Relaxed structures from a DFT study of these cases:
- Ge in place of one Ir atom in the top plane of the stepped Ir(211) surface
- Ge in place of one Ir atom 0.7 Å below the stepped Ir(211) surface
- Ge in place of one Ir atom 2.2 Å below the stepped Ir(211) surface
- Ge in place of one Ir atom 4.6 Å below the stepped Ir(211) surface

They can include metastable forms, forms that only their symmetry keeps from distorting, and reference structures, such as a clean host or a free molecule. Many lattices were held, and may come from another functional. Learned potentials proposed many of the starting structures, and made any amorphous part.

A slab (1 Ge and 55 Ir atoms), relaxed in rev-vdW-DF2 with the first 16 atoms held:
56
Lattice="8.6346 0 0 -1.7269 8.4602 0 0 0 23.7" pbc="T T F"
Ir 4.317 1.762 5.5
Ir 6.044 3.878 5.5
Ir -0.864 5.993 5.5
Ir 0.864 8.108 5.5
Ir 6.908 1.41 6.288
Ir 0 3.525 6.288
Ir 1.727 5.64 6.288
Ir 3.454 7.755 6.288
Ir 0.864 1.058 7.076
Ir 2.59 3.173 7.076
Ir 4.317 5.288 7.076
Ir 6.044 7.403 7.076
Ir 3.454 0.705 7.865
Ir 5.181 2.82 7.865
Ir 6.908 4.935 7.865
Ir 0 7.05 7.865
Ir 6.061 0.333 8.625
Ir 7.79 2.45 8.626
Ir 0.885 4.567 8.626
Ir 2.612 6.685 8.625
Ir 1.739 2.105 9.432
Ir 3.47 4.219 9.432
Ir 5.191 6.337 9.435
Ir -1.713 8.447 9.432
Ir 4.328 1.756 10.203
Ir 6.05 3.871 10.202
Ir -0.855 5.988 10.202
Ir 0.872 8.099 10.203
Ir 6.923 1.41 10.962
Ir 0.002 3.524 10.995
Ir 1.731 5.625 10.962
Ir 3.458 7.752 10.986
Ir 0.867 1.057 11.789
Ir 2.592 3.17 11.789
Ir 4.319 5.289 11.791
Ir 6.044 7.402 11.791
Ir 5.177 2.821 12.539
Ir 6.909 4.934 12.539
Ir -0.001 7.054 12.539
Ir 3.455 0.704 12.551
Ir 6.067 0.325 13.335
Ir 7.784 2.438 13.322
Ir 0.896 4.577 13.322
Ir 2.623 6.681 13.335
Ir 1.743 2.102 14.212
Ir 3.469 4.226 14.187
Ir 5.207 6.325 14.175
Ir -1.72 8.447 14.187
Ir 4.302 1.776 14.849
Ir 0.847 8.119 14.849
Ir 6.033 3.868 14.857
Ir -0.857 6.005 14.858
Ir 6.882 1.493 15.584
Ir -0.065 3.578 15.569
Ir 1.64 5.649 15.584
Ge 3.44 7.766 15.676

A slab (1 Ge and 55 Ir atoms), relaxed in rev-vdW-DF2 with the first 16 atoms held:
56
Lattice="8.6346 0 0 -1.7269 8.4602 0 0 0 23.7" pbc="T T F"
Ir 4.317 1.762 5.5
Ir 6.044 3.878 5.5
Ir -0.864 5.993 5.5
Ir 0.864 8.108 5.5
Ir 6.908 1.41 6.288
Ir 0 3.525 6.288
Ir 1.727 5.64 6.288
Ir 3.454 7.755 6.288
Ir 0.864 1.058 7.076
Ir 2.59 3.173 7.076
Ir 4.317 5.288 7.076
Ir 6.044 7.403 7.076
Ir 3.454 0.705 7.865
Ir 5.181 2.82 7.865
Ir 6.908 4.935 7.865
Ir 0 7.05 7.865
Ir 6.061 0.339 8.624
Ir 7.794 2.449 8.619
Ir 0.886 4.564 8.625
Ir 2.612 6.679 8.618
Ir 1.742 2.102 9.433
Ir 3.469 4.218 9.433
Ir 5.189 6.339 9.43
Ir -1.719 8.453 9.43
Ir 4.323 1.758 10.212
Ir 6.057 3.878 10.19
Ir -0.865 5.993 10.209
Ir 0.866 8.094 10.19
Ir 6.913 1.407 10.973
Ir 0.006 3.524 10.977
Ir 1.729 5.635 10.977
Ir 3.458 7.75 10.973
Ir 0.869 1.054 11.79
Ir 2.6 3.165 11.798
Ir 4.322 5.283 11.79
Ir 6.051 7.397 11.787
Ir 6.898 4.936 12.533
Ir -0.003 7.06 12.533
Ir 3.466 0.712 12.57
Ir 5.177 2.807 12.57
Ir 6.073 0.329 13.295
Ir 7.79 2.446 13.325
Ir 0.885 4.564 13.329
Ir 2.615 6.683 13.325
Ir 1.719 2.1 14.181
Ir 3.466 4.24 14.181
Ir 5.191 6.341 14.196
Ir -1.721 8.45 14.196
Ir 6.096 3.924 14.867
Ir -0.868 5.997 14.872
Ir 0.829 8.048 14.867
Ge 4.192 1.865 15.046
Ir 6.748 1.473 15.547
Ir 3.361 7.899 15.547
Ir -0.044 3.576 15.584
Ir 1.668 5.673 15.584

A slab (1 Ge and 55 Ir atoms), relaxed in rev-vdW-DF2 with the first 16 atoms held:
56
Lattice="8.6346 0 0 -1.7269 8.4602 0 0 0 23.7" pbc="T T F"
Ir 4.317 1.762 5.5
Ir 6.044 3.878 5.5
Ir -0.864 5.993 5.5
Ir 0.864 8.108 5.5
Ir 6.908 1.41 6.288
Ir 0 3.525 6.288
Ir 1.727 5.64 6.288
Ir 3.454 7.755 6.288
Ir 0.864 1.058 7.076
Ir 2.59 3.173 7.076
Ir 4.317 5.288 7.076
Ir 6.044 7.403 7.076
Ir 3.454 0.705 7.865
Ir 5.181 2.82 7.865
Ir 6.908 4.935 7.865
Ir 0 7.05 7.865
Ir 6.065 0.335 8.625
Ir 7.791 2.451 8.618
Ir 0.882 4.567 8.622
Ir 2.611 6.681 8.618
Ir 1.739 2.102 9.433
Ir 3.469 4.221 9.433
Ir 5.195 6.34 9.436
Ir -1.719 8.447 9.436
Ir 4.333 1.749 10.21
Ir 6.052 3.872 10.203
Ir -0.854 5.984 10.199
Ir 0.87 8.101 10.203
Ir 6.931 1.419 10.979
Ir 0.018 3.524 10.971
Ir 1.731 5.623 10.971
Ir 3.45 7.731 10.979
Ir 0.858 1.049 11.79
Ir 2.6 3.165 11.79
Ir 4.325 5.294 11.79
Ir 6.041 7.406 11.837
Ir 3.449 0.71 12.542
Ir 5.175 2.823 12.542
Ir 6.907 4.937 12.534
Ir -0.002 7.051 12.534
Ge 6.058 0.342 13.289
Ir 7.819 2.474 13.317
Ir 0.894 4.559 13.329
Ir 2.595 6.649 13.318
Ir 1.743 2.096 14.211
Ir 3.476 4.217 14.211
Ir 5.208 6.292 14.226
Ir -1.669 8.445 14.226
Ir 4.304 1.773 14.863
Ir 6.05 3.856 14.861
Ir -0.852 5.983 14.853
Ir 0.886 8.107 14.861
Ir 6.857 1.417 15.494
Ir 3.436 7.803 15.495
Ir -0.05 3.554 15.572
Ir 1.689 5.684 15.572

A slab (1 Ge and 55 Ir atoms), relaxed in rev-vdW-DF2 with the first 16 atoms held:
56
Lattice="8.6346 0 0 -1.7269 8.4602 0 0 0 23.7" pbc="T T F"
Ir 4.317 1.762 5.5
Ir 6.044 3.878 5.5
Ir -0.864 5.993 5.5
Ir 0.864 8.108 5.5
Ir 6.908 1.41 6.288
Ir 0 3.525 6.288
Ir 1.727 5.64 6.288
Ir 3.454 7.755 6.288
Ir 0.864 1.058 7.076
Ir 2.59 3.173 7.076
Ir 4.317 5.288 7.076
Ir 6.044 7.403 7.076
Ir 3.454 0.705 7.865
Ir 5.181 2.82 7.865
Ir 6.908 4.935 7.865
Ir 0 7.05 7.865
Ir 6.064 0.336 8.618
Ir 7.791 2.452 8.618
Ir 0.886 4.564 8.636
Ir 2.613 6.679 8.636
Ir 1.735 2.114 9.434
Ir 3.467 4.219 9.429
Ir 5.183 6.337 9.434
Ir -1.718 8.453 9.438
Ir 4.322 1.758 10.203
Ir 6.05 3.873 10.202
Ir -0.86 5.987 10.206
Ir 0.869 8.105 10.206
Ir 6.913 1.406 10.985
Ir -0.016 3.492 10.982
Ge 1.725 5.642 10.977
Ir 3.483 7.777 10.982
Ir 0.867 1.054 11.8
Ir 2.597 3.167 11.795
Ir 4.325 5.283 11.795
Ir 6.049 7.4 11.8
Ir 3.447 0.698 12.545
Ir 5.174 2.826 12.54
Ir 6.913 4.943 12.545
Ir -0.017 7.064 12.555
Ir 6.071 0.335 13.332
Ir 7.794 2.445 13.332
Ir 0.885 4.574 13.32
Ir 2.603 6.678 13.32
Ir 1.743 2.104 14.206
Ir 3.457 4.228 14.198
Ir 5.195 6.332 14.207
Ir -1.719 8.454 14.213
Ir 4.32 1.765 14.859
Ir 6.043 3.874 14.859
Ir -0.862 5.993 14.877
Ir 0.863 8.106 14.877
Ir 6.852 1.457 15.587
Ir -0.068 3.564 15.569
Ir 1.666 5.69 15.575
Ir 3.403 7.815 15.569
